Relaxed surfaces of MgHf3N4 (Cmmm)

Miller indices refer to the conventional cell with roughly a = 9.0 Å, b = 6.3 Å, c = 3.2 Å. A slab's termination, or an adsorbate's site, needn't be the most stable one. Unless it was free, the lattice is the bulk crystal's, which may come from another functional.

A (021) slab (12 Hf, 4 Mg and 16 N atoms), relaxed in r2SCAN:
32
Lattice="6.3486 0 0 0.0128 6.3486 0 0 0 21.7638" pbc="T T F"
N 1.561 1.558 7.471
N 4.788 1.572 7.5
Mg 3.156 3.15 7.546
N 1.581 4.785 7.5
N 4.801 4.791 7.514
Hf 0.015 0.015 7.618
Hf 3.171 0.007 7.623
Hf 0.013 3.171 7.623
N 0.002 0.002 9.694
N 3.144 0.036 9.693
N 0.042 3.144 9.693
N 3.162 3.155 9.727
Mg 1.595 1.591 9.772
Hf 4.728 1.631 9.825
Hf 1.64 4.725 9.825
Hf 4.757 4.747 9.791
Hf 6.323 3.223 11.939
Hf 3.235 6.317 11.939
Mg 0.008 0.008 11.992
Hf 3.207 3.201 11.973
N 4.802 4.792 12.036
N 1.6 1.597 12.07
N 4.807 1.563 12.071
N 1.573 4.804 12.071
Hf 1.587 1.584 14.145
Hf 4.78 1.593 14.141
Hf 1.602 4.777 14.141
N 3.163 3.157 14.25
Mg 4.807 4.798 14.217
N 0.041 0.041 14.292
N 3.163 0.027 14.264
N 0.034 3.162 14.264

A (021) slab with H added as an adsorbate (1 H, 12 Hf, 4 Mg and 16 N atoms), relaxed in r2SCAN with the first 16 atoms held:
33
Lattice="6.3486 0 0 0.0128 6.3486 0 0 0 21.7638" pbc="T T F"
N 1.561 1.558 6.221
N 4.788 1.572 6.25
N 1.581 4.785 6.25
Mg 3.156 3.15 6.296
N 4.801 4.791 6.264
Hf 0.015 0.015 6.368
Hf 3.171 0.007 6.373
Hf 0.013 3.171 6.373
N 0.002 0.002 8.444
N 3.144 0.036 8.443
N 0.042 3.144 8.443
Mg 1.595 1.591 8.522
N 3.162 3.155 8.477
Hf 4.757 4.747 8.541
Hf 4.728 1.631 8.575
Hf 1.64 4.725 8.575
Hf 3.22 3.184 10.741
Hf 6.304 3.188 10.704
Hf 3.25 6.335 10.708
Mg 6.336 0.022 10.784
N 1.605 1.598 10.826
N 4.791 1.574 10.813
N 1.581 4.789 10.823
N 4.795 4.778 10.789
Hf 1.585 1.581 12.921
Hf 1.586 4.783 12.889
N 0.052 0.031 13.02
N 3.142 0.02 12.985
N 0.044 3.159 12.99
N 3.143 3.16 12.963
Mg 4.797 4.79 13.012
Hf 4.78 1.587 13.143
H 4.708 1.624 15.034

A (021) slab with Cl added as an adsorbate (1 Cl, 12 Hf, 4 Mg and 16 N atoms), relaxed in r2SCAN with the first 16 atoms held:
33
Lattice="6.3486 0 0 0.0128 6.3486 0 0 0 21.7638" pbc="T T F"
N 1.561 1.558 6.221
N 4.788 1.572 6.25
N 1.581 4.785 6.25
Mg 3.156 3.15 6.296
N 4.801 4.791 6.264
Hf 0.015 0.015 6.368
Hf 3.171 0.007 6.373
Hf 0.013 3.171 6.373
N 0.002 0.002 8.444
N 3.144 0.036 8.443
N 0.042 3.144 8.443
Mg 1.595 1.591 8.522
N 3.162 3.155 8.477
Hf 4.757 4.747 8.541
Hf 4.728 1.631 8.575
Hf 1.64 4.725 8.575
Hf 3.217 3.187 10.738
Hf 6.307 3.195 10.7
Hf 3.246 6.332 10.704
Mg 6.338 0.024 10.775
N 1.604 1.6 10.818
N 4.791 1.576 10.842
N 1.582 4.789 10.819
N 4.792 4.779 10.785
Hf 1.584 1.583 12.914
Hf 1.581 4.785 12.887
N 0.054 0.03 13.001
N 3.137 0.02 12.969
N 0.043 3.161 12.971
N 3.141 3.161 12.95
Mg 4.794 4.792 13.012
Hf 4.777 1.589 13.133
Cl 4.728 1.622 15.556
